Relaxed structures: Ccce AuSn4(010) on P-6m2 MoP(10-10)

1 cell of AuSn4(010) on 4 of MoP(10-10), with [001] along [0001]; the film is strained by −1.1% and −2.4% in the plane and +2.4% along its normal. The learned potential PET-MAD placed the film on the substrate, for up to three pairs of terminations. DFT then relaxed up to 6 Å on each side of the interface, with the rest of the substrate held and the rest of the film rigid, and the same atoms of each slab alone.

The strained slab of Ccce AuSn4(010) alone (4 Au and 16 Sn atoms), relaxed in r2SCAN+rVV10:
20
Lattice="6.3599 0 0 0 6.4584 0 0 0 23.04" pbc="T T F"
Au 5.64 3.154 6.525
Sn 3.911 1.285 7.13
Sn 1.01 5.024 7.126
Sn 1.089 1.394 7.197
Sn 3.832 4.914 7.2
Sn 3.514 0.999 10.009
Sn 0.326 2.083 9.977
Sn 4.589 4.225 9.982
Sn 1.404 5.307 10.006
Au 2.457 3.151 11.524
Au 5.64 6.385 11.524
Sn 1.405 0.998 13.131
Sn 4.573 2.07 13.085
Sn 0.348 4.241 13.08
Sn 3.519 5.305 13.139
Sn 0.619 1.665 15.925
Sn 4.309 4.642 15.939
Sn 4.171 1.828 15.98
Sn 0.756 4.479 15.974
Au 2.461 6.383 16.517
